Relaxed surfaces of CsBa6Ru4HfO18 (R3m)

Miller indices refer to the conventional cell with roughly a = 5.8 Å, c = 49.2 Å. A slab's termination, or an adsorbate's site, needn't be the most stable one. Unless it was free, the lattice is the bulk crystal's, which may come from another functional.

A (21-34) slab (36 Ba, 6 Cs, 6 Hf, 108 O and 24 Ru atoms, net moment 0.9 μB), relaxed in r2SCAN+rVV10 with the first 80 atoms held:
180
Lattice="15.3468 0 0 2.1852 16.5262 0 0 0 29.8842" pbc="T T F"
O 11.599 14.87 12.439
Ru 4.381 3.937 12.551
O 2.845 5.422 12.62
Ba 1.092 7.706 12.609
O 3.795 14.887 12.55
O 10.373 5.441 12.745
O 8.827 7.875 12.655
O 5.457 10.228 12.838
Ba 13.147 10.209 12.859
O 2.187 12.69 13.119
Ba 9.855 12.898 13.081
Ba 1.092 3.409 13.274
O 14.173 15.008 13.317
O 8.807 3.166 13.361
O 3.86 7.996 13.43
Ba 6.564 15.044 13.388
O 5.404 5.558 13.497
O 11.408 8.012 13.537
Ba 13.149 5.507 13.589
Ru 9.858 9.321 13.638
O 8.239 10.378 13.788
O 15.877 10.383 13.819
Hf 6.567 11.679 13.911
Ru 9.86 6.848 14.022
O 12.598 12.83 14.047
O 4.916 12.832 14.055
O 3.853 3.295 14.189
Ru 3.276 14.145 14.169
Cs 13.149 0.947 14.294
O 11.441 3.306 14.263
O 17.079 15.16 14.315
Ru 9.86 4.228 14.428
O 9.275 15.177 14.427
O 8.324 5.712 14.497
Ba 6.571 7.996 14.486
O 14.306 8.165 14.531
O 15.852 5.731 14.621
Ba 3.279 10.499 14.735
O 10.937 10.518 14.714
O 7.666 12.981 14.995
Ba 15.335 13.188 14.957
Ba 6.571 3.699 15.15
O 14.287 3.456 15.237
O 4.306 15.298 15.194
O 9.339 8.286 15.306
Ba 12.044 15.335 15.264
O 10.883 5.848 15.373
O 1.541 8.302 15.414
Ba 3.281 5.797 15.465
Ru 15.338 9.611 15.514
O 6.01 10.673 15.695
O 13.719 10.668 15.665
Hf 12.047 11.969 15.788
Ru 15.339 7.138 15.898
O 2.731 13.12 15.923
O 10.396 13.122 15.931
Ru 8.756 14.435 16.045
O 1.573 3.597 16.139
O 9.333 3.585 16.066
Cs 3.282 1.237 16.17
O 7.211 15.45 16.191
Ru 15.34 4.518 16.304
O 14.754 15.468 16.303
O 13.804 6.002 16.373
Ba 12.051 8.286 16.362
O 4.439 8.455 16.408
O 5.985 6.021 16.497
Ba 8.759 10.789 16.612
O 16.416 10.808 16.59
Ba 5.467 13.478 16.833
O 13.146 13.271 16.871
Ba 12.051 3.989 17.026
O 4.42 3.746 17.113
Ba 2.177 15.625 17.14
O 9.785 15.588 17.07
O 1.016 6.138 17.249
O 14.819 8.576 17.182
Ba 8.761 6.087 17.341
O 7.02 8.593 17.29
Ru 5.471 9.901 17.39
O 14.966 9.661 8.374
O 11.734 12.369 8.742
O 8.399 14.287 8.862
O 13.173 7.311 8.995
O 14.896 4.77 9.108
Ba 2.112 9.463 9.292
Ba 14.284 12.074 9.34
Ba 10.947 14.508 9.727
O 15.837 7.446 9.845
Ru 14.257 8.737 9.813
O 13.175 2.403 9.875
Ba 2.109 4.901 10.042
O 12.591 9.845 10.064
Ru 14.278 6.219 10.208
O 4.886 9.977 10.157
Hf 11.085 11.236 10.174
Cs 2.449 0.437 10.268
O 9.241 12.123 10.327
O 16.943 12.364 10.33
Ru 7.761 13.607 10.387
O 6.083 14.369 10.431
Ru 14.338 3.563 10.634
O 13.668 14.45 10.612
O 0.587 2.652 10.651
O 12.749 5.094 10.768
O 3.3 7.61 10.777
O 4.891 5.141 10.924
Ba 11.287 7.447 10.896
O 15.304 10.001 10.999
Ba 7.583 9.954 11.136
Ba 4.318 12.513 11.262
O 3.281 2.866 11.539
O 11.999 12.352 11.451
O 8.669 14.709 11.543
Ba 11.359 3.07 11.601
O 15.347 5.242 11.606
O 13.748 7.671 11.559
O 5.961 7.749 11.696
Ru 4.393 9.05 11.711
Ba 16.3 14.758 11.694
O 10.337 10.003 11.833
Ba 7.467 5.257 11.94
O 2.75 10.123 11.896
Hf 16.427 11.382 12.007
Ru 4.376 6.581 12.114
O 7.069 12.472 12.1
O 14.754 12.555 12.231
Ru 13.143 13.825 12.309
Cs 7.589 0.697 12.416
O 13.777 3.054 12.394
O 6.024 3.07 12.512
O 3.75 10.912 17.514
O 11.455 10.98 17.517
Hf 2.264 12.33 17.603
O 8.164 13.315 17.64
Ru 5.472 7.407 17.808
O 15.795 13.241 17.863
Ru 14.311 14.737 17.911
O 14.906 3.892 18.012
Ba 2.366 8.524 17.956
O 4.887 15.827 18.022
Cs 8.941 1.522 18.144
O 7.044 3.85 18.056
Ru 5.475 4.831 18.213
O 3.886 6.269 18.209
O 12.706 15.576 18.229
O 9.868 8.764 18.275
O 11.461 6.369 18.359
Ba 14.049 11.047 18.373
O 6.577 11.057 18.47
Ba 2.369 4.1 18.623
O 3.272 13.657 18.637
Ba 10.891 13.659 18.75
O 9.866 4.12 18.879
O 15.351 15.784 18.925
O 4.94 8.858 19.026
Ba 7.488 15.996 18.974
Ba 13.943 6.331 19.095
O 6.554 6.416 19.131
O 12.488 8.928 19.116
Ru 10.916 10.22 19.327
O 9.252 11.279 19.378
Hf 7.675 12.721 19.414
O 5.986 13.785 19.487
Ru 4.386 15.145 19.65
O 12.53 4.163 19.718
Ru 10.929 7.805 19.676
O 4.917 4.103 19.794
O 2.875 16.112 19.783
Ba 7.734 8.888 19.881
Ru 10.959 5.082 20.074
O 9.422 6.617 20.074
O 11.99 11.508 20.053
O 8.756 14.148 20.155
Cs 13.865 1.537 20.43
Ba 7.786 4.556 20.539
O 5.458 16.143 20.673
O 11.939 6.689 20.849
O 10.295 9.234 20.885
O 10.228 4.311 21.52

A (10-17) slab (36 Ba, 6 Cs, 6 Hf, 108 O and 24 Ru atoms), relaxed in r2SCAN+rVV10 with the first 100 atoms held:
180
Lattice="11.5983 0 0 -2.9143 20.1015 0 0 0 31.4863" pbc="T T F"
Ba 2.894 8.484 12.422
Ba 8.693 8.484 12.422
O -0.002 8.521 12.521
O 5.797 8.521 12.521
Ba 2.891 19.863 12.503
Ba 8.69 19.863 12.503
O -1.362 17.507 13.095
O 1.346 17.508 13.095
O 4.437 17.507 13.095
O 7.145 17.508 13.095
O -1.401 14.679 13.171
O 1.387 14.68 13.171
O 4.399 14.679 13.171
O 7.186 14.68 13.171
Ru -0.008 15.868 13.309
Ru 5.791 15.868 13.309
Cs 2.892 12.275 13.826
Cs 8.692 12.275 13.826
Ru 0.002 2.883 14.385
Ru 5.801 2.883 14.385
Hf 2.897 5.718 14.41
Hf 8.696 5.718 14.41
O 1.441 7.115 14.442
O 4.351 7.118 14.439
O 7.24 7.115 14.442
O 10.151 7.118 14.439
Ru -0.006 8.641 14.372
Ru 5.794 8.641 14.372
O -1.367 9.898 14.441
O 1.356 9.899 14.438
O 4.432 9.898 14.441
O 7.155 9.899 14.438
O 1.368 1.384 14.488
O 4.436 1.384 14.489
O 7.167 1.384 14.488
O 10.235 1.384 14.489
O 1.428 4.191 14.461
O 4.372 4.193 14.458
O 7.227 4.191 14.461
O 10.171 4.193 14.458
Ba 2.891 16.331 15.038
Ba 8.69 16.331 15.038
O -0.008 16.087 15.132
O 5.791 16.087 15.132
Ba -0.011 18.952 15.218
Ba 5.789 18.952 15.218
O 2.889 19.069 15.271
O 8.688 19.069 15.271
Ru 0.003 0.85 15.844
Ru 5.802 0.85 15.844
O -0.001 2.765 16.412
O 5.798 2.765 16.412
Ba 2.893 8.752 16.354
Ba 8.693 8.752 16.354
Ba -0.002 5.645 16.524
Ba 5.797 5.645 16.524
O 2.898 5.681 16.532
O 8.697 5.681 16.532
O -0.005 8.574 16.474
O 5.795 8.574 16.474
Ba -0.009 11.413 16.504
Ba 5.79 11.413 16.504
Ba 2.903 2.691 16.585
Ba 8.702 2.691 16.585
O 2.895 11.45 16.603
O 8.694 11.45 16.603
O 1.358 0.336 17.177
O 4.448 0.335 17.177
O 7.157 0.336 17.177
O 10.247 0.335 17.177
O -1.516 17.609 17.253
O 1.496 17.608 17.253
O 4.283 17.609 17.253
O 7.295 17.608 17.253
Ru 2.889 18.797 17.391
Ru 8.688 18.797 17.391
Cs -0.01 15.204 17.908
Cs 5.789 15.204 17.908
Ru 2.898 5.812 18.467
Ru 8.697 5.812 18.467
O 1.469 7.122 18.54
O 4.325 7.12 18.543
O 7.268 7.122 18.54
O 10.124 7.12 18.543
Hf -0.006 8.647 18.492
Hf 5.794 8.647 18.492
O 1.449 10.047 18.521
O 4.337 10.044 18.524
O 7.248 10.047 18.521
O 10.136 10.044 18.524
Ru 2.891 11.57 18.454
Ru 8.69 11.57 18.454
O -1.547 12.828 18.52
O 1.529 12.827 18.523
O 4.252 12.828 18.52
O 7.328 12.827 18.523
O 1.533 4.313 18.571
O 4.264 4.313 18.57
O 7.332 4.313 18.571
O 10.063 4.313 18.57
O 0.002 2.605 8.322
O 5.801 2.605 8.322
O 2.9 0.057 8.387
O 8.699 0.057 8.387
Ba 2.902 2.842 8.414
Ba 8.701 2.842 8.414
O 2.904 5.508 8.414
O 8.703 5.508 8.414
Ba 0 5.901 8.638
Ba 5.799 5.901 8.638
Ba 2.889 19.956 8.606
Ba 8.689 19.956 8.606
Hf 0.002 2.817 10.314
Hf 5.801 2.817 10.314
O 1.464 4.206 10.343
O 4.339 4.206 10.346
O 7.263 4.206 10.343
O 10.138 4.206 10.346
Ru 2.9 5.703 10.3
Ru 8.699 5.703 10.3
Ru -0.011 20.067 10.271
Ru 5.789 20.067 10.271
O 1.479 1.314 10.412
O 4.326 1.315 10.411
O 7.278 1.314 10.412
O 10.125 1.315 10.411
O 1.534 6.955 10.385
O 4.264 6.957 10.383
O 7.334 6.955 10.385
O 10.063 6.957 10.383
O -1.421 18.615 10.413
O 1.403 18.618 10.413
O 4.378 18.615 10.413
O 7.202 18.618 10.413
O -0.008 16.173 11.223
O 5.791 16.173 11.223
Ba 2.892 16.074 11.37
Ba 8.691 16.074 11.37
Ru -0.008 18.025 11.72
Ru 5.791 18.025 11.72
Ba -0.002 5.838 12.345
Ba 5.797 5.838 12.345
O -0.011 19.933 12.336
O 5.788 19.933 12.336
O 2.899 5.636 12.385
O 8.698 5.636 12.385
Ba 2.902 2.663 12.49
Ba 8.701 2.663 12.49
O 0.001 2.778 12.464
O 5.801 2.778 12.464
Ba -0.012 19.338 19.064
Ba 5.787 19.338 19.064
Ba 0.001 1.777 19.218
Ba 5.8 1.777 19.218
O 2.887 19.021 19.234
O 8.686 19.021 19.234
O 2.9 1.84 19.384
O 8.699 1.84 19.384
Ru 2.898 3.768 19.957
Ru 8.698 3.768 19.957
Ba -0.004 5.446 20.433
Ba 5.795 5.446 20.433
O 2.898 5.667 20.467
O 8.697 5.667 20.467
O 1.48 3.228 21.24
O 4.312 3.228 21.237
O 7.279 3.228 21.24
O 10.111 3.228 21.237
O 1.495 0.417 21.422
O 4.294 0.415 21.421
O 7.294 0.417 21.422
O 10.093 0.415 21.421
Ru 2.896 1.661 21.51
Ru 8.695 1.661 21.51
Cs 2.883 18.206 21.807
Cs 8.683 18.206 21.807
Ba -0.003 1.975 22.958
Ba 5.796 1.975 22.958
O 2.898 1.861 23.33
O 8.697 1.861 23.33

A (12-32) slab (36 Ba, 6 Cs, 6 Hf, 108 O and 24 Ru atoms, net moment 1.2 μB), relaxed in r2SCAN+rVV10 with the first 90 atoms held:
180
Lattice="15.3468 0 0 6.5729 16.3815 0 0 0 30.4853" pbc="T T F"
O 8.827 6.608 12.446
Cs 19.722 15.871 12.454
Hf 16.434 10.171 12.647
O 5.404 4.16 12.735
Ba 13.149 4.089 12.812
O 8.693 13.547 12.832
O 3.853 1.798 12.89
Ba 16.432 13.566 12.908
O 11.441 1.793 12.965
O 7.119 11.26 13.043
O 14.783 11.26 13.051
O 3.86 6.548 13.228
Ba 13.147 8.833 13.179
O 5.457 8.856 13.162
Ru 9.86 2.652 13.336
O 11.408 6.54 13.336
Ru 9.86 5.295 13.541
Ru 13.144 12.512 13.462
O 8.324 4.081 13.743
Ru 9.858 7.79 13.734
O 11.599 13.467 13.838
O 14.287 1.715 13.947
Ba 6.571 1.972 13.918
O 15.852 4.071 13.868
O 17.533 11.189 14
Ba 9.855 11.4 14.011
O 19.142 13.458 13.95
O 8.239 8.785 14.122
O 15.877 8.783 14.153
Ba 6.571 6.306 14.255
O 14.306 6.461 14.339
Cs 9.854 15.723 14.347
Hf 6.567 10.023 14.54
O 10.883 4.012 14.627
Ba 3.281 3.941 14.705
O 14.173 13.4 14.724
O 9.333 1.651 14.783
Ba 6.564 13.419 14.801
O 1.573 1.645 14.857
O 4.916 11.112 14.943
O 12.598 11.113 14.936
O 9.339 6.401 15.121
O 10.937 8.709 15.055
Ba 18.626 8.686 15.072
Ru 15.34 2.504 15.228
O 16.887 6.392 15.229
Ru 15.339 5.148 15.434
Ru 18.623 12.364 15.355
O 13.804 3.933 15.636
Ru 15.338 7.643 15.626
O 17.079 13.319 15.73
O 4.42 1.568 15.839
Ba 12.051 1.824 15.81
O 5.985 3.923 15.761
O 9.275 13.311 15.843
O 7.666 11.042 15.893
Ba 15.335 11.253 15.904
O 6.01 8.635 16.045
O 13.719 8.638 16.015
Ba 12.051 6.159 16.148
O 4.439 6.313 16.231
Cs 15.334 15.576 16.24
Hf 12.047 9.876 16.433
O 16.363 3.865 16.52
Ba 8.761 3.794 16.598
O 19.652 13.253 16.617
O 14.813 1.504 16.676
Ba 12.044 13.272 16.694
O 7.053 1.498 16.75
O 10.396 10.965 16.836
O 18.078 10.965 16.829
O 16.416 8.562 16.948
O 14.819 6.253 17.013
Ba 8.759 8.539 16.965
Ru 5.472 2.357 17.121
O 7.02 6.245 17.121
Ru 8.756 12.217 17.248
Ru 5.472 5 17.326
O 3.937 3.786 17.528
Ru 5.471 7.496 17.519
O 7.211 13.172 17.623
O 9.899 1.42 17.732
Ba 2.184 1.677 17.703
O 11.465 3.776 17.654
O 14.754 13.163 17.736
O 13.146 10.894 17.786
Ba 5.467 11.105 17.796
O 3.852 8.49 17.908
O 11.49 8.488 17.938
Ba 17.53 6.012 18.041
O 14.888 4.387 8.29
O 13.24 1.823 8.515
O 14.973 9.333 8.667
O 13.165 6.905 8.755
Cs 6.494 15.74 8.907
Ba 2.131 4.217 9.197
O 15.96 2.01 9.353
Ru 14.341 2.878 9.52
Ba 17.468 8.871 9.539
O 15.833 6.839 9.605
Ru 14.283 5.568 9.679
O 11.707 11.911 9.66
Ru 14.263 8.108 9.865
O 12.763 4.322 9.957
O 4.913 4.311 10.134
O 8.309 13.693 10.132
O 3.306 1.937 10.195
Ba 14.266 11.411 10.207
Ba 11.325 2.257 10.338
O 12.606 9.16 10.361
O 4.902 9.224 10.495
Cs 14.08 16.188 10.496
O 3.309 6.773 10.555
Ba 11.276 6.589 10.659
O 15.328 4.293 10.827
Hf 11.082 10.455 10.804
O 13.797 1.934 11.101
Ba 10.86 13.753 11.099
O 6.055 1.908 11.195
Ba 7.508 4.235 11.181
O 9.228 11.313 11.154
O 13.752 6.679 11.326
O 15.333 9.083 11.293
O 16.972 11.611 11.265
Ru 4.398 2.746 11.394
O 5.966 6.702 11.478
Ba 7.596 8.919 11.465
Ru 7.74 12.689 11.526
Ru 4.386 5.452 11.619
O 6.048 13.428 11.66
O 2.871 4.204 11.794
Ru 4.394 7.953 11.792
O 10.344 4.179 11.866
O 8.862 1.775 11.983
O 13.695 13.579 11.959
Ba 1.1 2.123 12.072
O 10.344 8.9 12.106
Ba 19.675 11.374 12.15
O 18.107 8.991 12.21
O 12.011 11.286 12.278
Ba 16.392 6.416 12.393
O 9.858 6.153 18.13
Hf 17.674 9.794 18.274
Cs 20.801 15.496 18.251
O 6.549 3.71 18.382
Ba 13.87 3.688 18.378
O 4.857 1.29 18.497
O 12.561 1.346 18.53
O 8.111 10.781 18.571
O 9.831 13.021 18.561
Ba 17.771 13.302 18.629
Ba 13.98 8.314 18.763
O 6.59 8.371 18.825
O 15.702 10.505 18.78
O 4.903 6.115 18.862
O 12.505 6.06 19.033
Ru 10.97 2.138 19.082
Ru 14.57 11.992 19.125
Ru 10.91 4.89 19.272
Ba 7.795 1.529 19.357
O 9.409 3.624 19.377
Ru 10.915 7.294 19.503
O 18.604 10.93 19.52
Ba 7.726 5.886 19.715
Ba 10.944 10.727 19.746
O 9.217 8.349 19.819
O 20.169 13.12 19.776
Hf 7.728 9.674 20.12
O 15.787 12.818 20.129
O 11.92 3.541 20.174
O 13.181 12.099 20.165
O 10.251 1.067 20.326
Ba 7.758 13.038 20.383
O 11.952 8.403 20.507
O 5.884 10.562 20.48
O 10.273 5.95 20.777
Ru 19.984 11.833 21.106
O 8.729 10.946 21.188
O 18.602 11.613 22.051
O 5.834 12.628 22.14

A (2 1 -3 10) slab (36 Ba, 6 Cs, 6 Hf, 108 O and 24 Ru atoms, net moment 0.8 μB), relaxed in r2SCAN+rVV10 with the first 104 atoms held:
180
Lattice="15.3468 0 0 -2.2025 17.513 0 0 0 31.0874" pbc="T T F"
O 8.693 15.106 12.454
Ba 1.085 15.156 12.515
Ba 4.375 12.994 12.675
O 12.054 12.799 12.757
Cs 12.057 0.21 12.88
O 9.791 5.228 12.884
Ba 2.189 5.197 12.985
O -0.023 10.333 13.01
Ba 7.667 10.32 13.035
Ba 5.479 3.081 13.126
Ru 14.247 6.6 13.12
O 13.195 2.862 13.263
Ba 10.959 7.821 13.327
O 3.347 7.996 13.336
O 11.599 15.468 13.396
Ru 13.144 14.444 13.471
O 3.795 15.508 13.501
O -0.564 13.137 13.641
O 7.119 13.135 13.633
Hf 1.088 11.981 13.748
O 12.712 5.592 13.827
O 4.893 5.638 13.945
O 2.76 10.684 13.906
O 10.398 10.695 13.935
O 8.241 3.166 14.045
Ru 4.379 9.619 13.986
O 0.482 3.193 14.115
Ru 14.248 4.128 14.078
O 13.727 8.28 14.067
O 5.928 8.319 14.168
O -1.174 15.791 14.225
Ba 6.564 15.841 14.286
Ba 9.855 13.679 14.446
O 2.187 13.484 14.527
Cs 2.19 0.895 14.65
O -0.076 5.913 14.655
Ba 7.669 5.883 14.755
O 5.457 11.019 14.78
Ba 13.147 11.005 14.805
Ba 10.959 3.766 14.897
Ru 4.38 7.286 14.891
O 3.328 3.548 15.034
Ba 1.092 8.506 15.098
O 8.827 8.682 15.106
Ru 3.276 15.13 15.241
O 1.732 16.153 15.167
O 9.275 16.194 15.272
O 4.916 13.823 15.411
O 12.598 13.82 15.404
Hf 6.567 12.666 15.518
O 2.845 6.278 15.598
O 10.373 6.323 15.715
O 0.531 11.38 15.705
O 8.239 11.369 15.677
O 13.721 3.851 15.816
Ru 4.381 4.813 15.848
O 3.86 8.965 15.837
Ru 9.858 10.304 15.756
O 5.961 3.878 15.885
O 11.408 9.005 15.938
O 4.306 16.476 15.995
Ba 12.044 16.527 16.056
Ba -0.012 14.365 16.216
O 7.666 14.17 16.298
Cs 7.669 1.58 16.421
O 5.404 6.599 16.425
Ba 13.149 6.568 16.525
Ba 3.279 11.69 16.576
O 10.937 11.704 16.551
Ba 1.092 4.452 16.667
Ru 9.86 7.971 16.661
O 8.807 4.233 16.804
Ba 6.571 9.192 16.868
O -1.04 9.367 16.877
O 7.211 16.838 16.937
Ru 8.756 15.815 17.011
O -0.592 16.879 17.042
O 2.731 14.505 17.174
O 10.396 14.508 17.181
Hf 12.047 13.352 17.288
O 8.324 6.963 17.368
O 13.719 12.055 17.447
O 0.505 7.008 17.486
Ru -0.009 10.99 17.527
O 6.01 12.065 17.476
O 3.853 4.537 17.586
Ru 9.86 5.498 17.619
O 9.339 9.651 17.608
O 11.441 4.563 17.656
O 1.541 9.69 17.709
Ba 2.177 17.212 17.826
O 9.785 17.162 17.765
Ba 5.467 15.05 17.987
O 13.146 14.855 18.068
Cs 13.149 2.266 18.191
O 10.883 7.284 18.195
Ba 3.281 7.253 18.296
O 1.069 12.389 18.321
Ba 8.759 12.376 18.346
Ba 6.571 5.137 18.438
Ru -0.008 8.656 18.432
O 14.287 4.918 18.575
Ba 12.051 9.877 18.639
O 4.439 10.052 18.647
O 3.345 13.498 8.309
O 6.279 11.548 8.528
O 9.521 8.788 8.751
Ba 5.81 13.912 8.945
Ba 8.885 11.337 9.194
O 0.83 12.78 9.239
Ba 12.012 8.785 9.727
Ru 2.464 13.003 9.799
O 7.653 6.68 9.868
O 8.301 13.955 9.931
O 3.678 11.587 10.148
O 11.45 11.885 10.12
Hf 5.652 10.736 10.183
O 7.143 9.398 10.339
Ru 8.789 8.218 10.357
O -0.608 9.463 10.441
O 9.313 4.205 10.521
O 10.329 6.94 10.678
O 2.969 14.504 10.696
Ba 10.913 14.432 10.929
Ba -1.149 12.136 10.98
Cs 4.595 17.018 10.954
O 9.843 9.7 11.242
O 6.518 12.135 11.167
Ru 8.74 5.859 11.291
Ba 11.924 4.519 11.448
Ba 2.084 9.672 11.441
O 6.146 14.77 11.528
O 13.155 7.32 11.58
Ba 5.791 7.263 11.729
Ru 7.705 13.723 11.722
O -1.66 14.741 11.7
O 7.439 2.086 11.753
O 1.598 12.447 11.821
O 9.269 12.455 11.947
O 4.869 9.923 12.009
Hf 10.954 11.251 11.989
O 7.178 4.879 12.072
O 12.623 10.028 12.108
O -0.559 4.966 12.233
Ru -1.083 8.914 12.171
Ru 8.71 3.354 12.266
O 8.251 7.588 12.287
O 10.313 2.457 12.436
O 0.485 7.647 12.43
Ru -0.918 16.464 18.797
Hf 2.276 14.104 19.002
O 0.449 15.154 19.004
O 13.712 7.662 19.077
O 5.97 7.742 19.242
O 3.76 12.754 19.229
O 2.429 0.302 19.32
O -0.558 10.327 19.339
O 9.41 5.303 19.403
Ru -0.034 6.253 19.404
Ru 5.508 11.716 19.371
O 1.538 5.262 19.461
O 7.077 10.433 19.492
O 3.289 15.706 19.453
O 12.97 17.007 19.517
O 6.562 13.174 19.735
Ba 12.208 5.667 19.951
Ba 8.438 7.831 19.993
O 1.071 7.984 19.951
Cs 3.13 3.014 20.12
O 4.33 5.651 20.239
Ru 5.478 9.448 20.216
Ba 2.288 10.508 20.171
O 3.947 8.375 20.83
O 6.987 5.901 21.01
O -0.599 5.92 21.112
O 4.891 11.086 21.118
Ru 5.443 6.848 21.187
O 6.445 8.578 21.608
Ba 2.255 6.49 21.74
O 4.677 6.467 22.753

A (11-26) slab (24 Ba, 4 Cs, 4 Hf, 72 O and 16 Ru atoms, net moment 0.7 μB), relaxed in r2SCAN+rVV10 with the first 67 atoms held:
120
Lattice="10.0425 0 0 3.3394 17.3322 0 0 0 31.0995" pbc="T T F"
Ru 6.694 1.074 12.533
O 7.479 5.185 12.542
O 6.694 10.115 12.666
Ba 11.708 10.314 12.737
Ba 3.346 2.386 12.999
O 8.258 2.447 13.021
Ru 8.36 11.318 13.094
O 10.888 7.387 13.212
O 5.867 7.372 13.256
Ru 6.693 3.573 13.421
O 9.932 12.245 13.423
Ba 5.011 12.268 13.432
O 10.839 17.106 13.55
O 5.817 17.068 13.658
Ba 10.042 4.575 13.777
O 5.115 4.726 13.831
O 4.174 9.624 14.038
O 9.196 9.628 14.027
Cs 11.707 14.4 14.189
O 5.912 1.993 14.297
Ru 6.692 5.931 14.259
O 0.891 1.929 14.478
Ba 3.343 6.87 14.593
O 8.339 6.891 14.6
O 7.576 11.786 14.708
O 2.555 11.728 14.87
Hf 10.036 8.088 15.025
O 3.404 16.6 14.971
O 7.479 4.269 15.12
Ba 8.36 16.839 15.055
Ru 1.673 0.103 15.267
O 2.458 4.214 15.276
O 11.715 9.144 15.4
Ba 6.687 9.343 15.471
Ba 8.367 1.415 15.733
O 3.237 1.476 15.755
Ru 3.338 10.347 15.828
O 5.867 6.416 15.946
O 10.888 6.401 15.99
Ru 1.672 2.602 16.155
O 4.911 11.274 16.157
Ba 10.032 11.297 16.165
O 5.817 16.135 16.284
O 10.839 16.096 16.391
Ba 5.021 3.604 16.511
O 10.136 3.755 16.565
O 4.174 8.657 16.761
O 9.196 8.653 16.771
Cs 6.686 13.429 16.923
O 0.891 1.022 17.031
Ru 1.67 4.96 16.993
O 5.912 0.958 17.212
O 3.318 5.92 17.334
Ba 8.364 5.899 17.326
O 2.555 10.815 17.442
O 7.576 10.757 17.604
O 8.425 15.629 17.704
Hf 5.015 7.117 17.759
Ba 3.339 15.868 17.789
O 2.458 3.298 17.854
O 7.479 3.242 18.01
Ru 10.034 16.464 18.001
O 6.694 8.172 18.134
Ba 1.665 8.371 18.205
Ba 3.346 0.444 18.467
O 8.258 0.505 18.489
Ru 8.36 9.375 18.561
O 2.651 1.547 8.377
O 0.893 3.802 9.156
O 10.096 1.205 9.698
Ba 4.821 1.347 9.823
Ru 1.663 2.031 9.778
O 2.526 6.196 9.828
Ba 8.607 3.271 10.414
O 3.2 3.443 10.376
Ru 1.664 4.65 10.674
O 2.506 0.769 10.93
O 7.456 0.772 10.883
O 10.898 8.488 10.86
O 10.097 5.76 11.06
Ba 4.779 5.486 11.25
Ru 1.685 6.962 11.417
Cs 6.838 15.376 11.386
O 0.893 3.022 11.592
O 5.901 2.918 11.672
O 4.06 10.844 11.69
O 3.442 7.876 11.832
Ba 8.534 7.717 11.972
O 7.557 12.599 12.108
O 5.076 0.204 12.237
Ba 10.081 0.495 12.315
Hf 4.896 9.195 12.321
O 2.465 5.307 12.386
O 5.872 5.5 18.707
O 10.9 5.385 18.822
Ba 5.073 10.272 18.819
O 11.106 15.126 18.793
Ru 6.663 1.602 18.964
Ba 9.753 2.774 19.025
O 9.914 10.33 18.978
O 5.083 2.805 19.235
O 9.304 7.736 19.346
O 4.183 7.711 19.548
O 5.79 0.05 19.643
Ru 6.652 3.988 19.797
Cs 11.469 12.525 19.759
Ba 3.464 4.917 19.887
O 8.364 5.04 20.085
O 7.477 9.726 20.194
O 2.809 9.89 20.357
O 7.557 2.386 20.523
Hf 9.875 6.297 20.479
O 1.838 7.012 20.836
Ba 6.578 7.129 20.975
O 5.73 4.629 21.255
Ru 3.012 8.394 21.346
Ba 9.657 9.531 21.659
O 9.073 7.197 22
O 4.484 8.134 22.237
O 1.925 8.976 22.648
